Relaxed surfaces of Sc7Ge2S6 (Fm-3m)

Miller indices refer to the conventional cell with roughly a = 10.6 Å. A slab's termination, or an adsorbate's site, needn't be the most stable one. Unless it was free, the lattice is the bulk crystal's, which may come from another functional.

A (100) slab (4 Ge, 12 S and 14 Sc atoms), relaxed in r2SCAN with the first 15 atoms held:
30
Lattice="7.4903 0 0 0 7.4903 0 0 0 22.8969" pbc="T T F"
S 0 0 10.046
Ge 3.745 0 10.098
Sc 1.873 1.873 10.098
Sc 5.618 1.873 10.098
Ge 0 3.745 10.098
Sc 1.873 5.618 10.098
Sc 5.618 5.618 10.098
S 3.745 3.745 10.15
Sc 3.745 0 12.746
S 1.909 1.909 12.746
S 5.581 1.909 12.746
Sc 0 3.745 12.746
Sc 3.745 3.745 12.746
S 1.909 5.581 12.746
S 5.581 5.581 12.746
S 1.8 1.8 7.398
S 5.69 1.8 7.398
S 1.8 5.69 7.398
S 5.69 5.69 7.398
Sc 3.745 0 7.548
Sc 0 3.745 7.548
Sc 0 0 7.583
Sc 1.838 1.838 15.272
Sc 5.652 1.838 15.272
Sc 1.838 5.652 15.272
Sc 5.652 5.652 15.272
S 3.745 3.745 15.366
S 0 0 15.548
Ge 3.745 0 15.565
Ge 0 3.745 15.565
